Relaxed crystal structures

BaPtGe (I41md), relaxed in PBE:
{"group": "I4_1md", "cell": {"a": 4.671, "c": 14.562}, "sites": [["Ba", "4a", 0, 0, 0], ["Pt", "4a", 0, 0, 0.5902], ["Ge", "4a", 0, 0, 0.4177]]}

CaPtGe (Pnma), relaxed in PBE:
{"group": "Pnma", "cell": {"a": 7.212, "b": 4.455, "c": 7.498}, "sites": [["Ca", "4c", -0.007, 0.25, 0.6968], ["Pt", "4c", 0.1988, 0.25, 0.0927], ["Ge", "4c", 0.8201, 0.25, 0.0823]]}
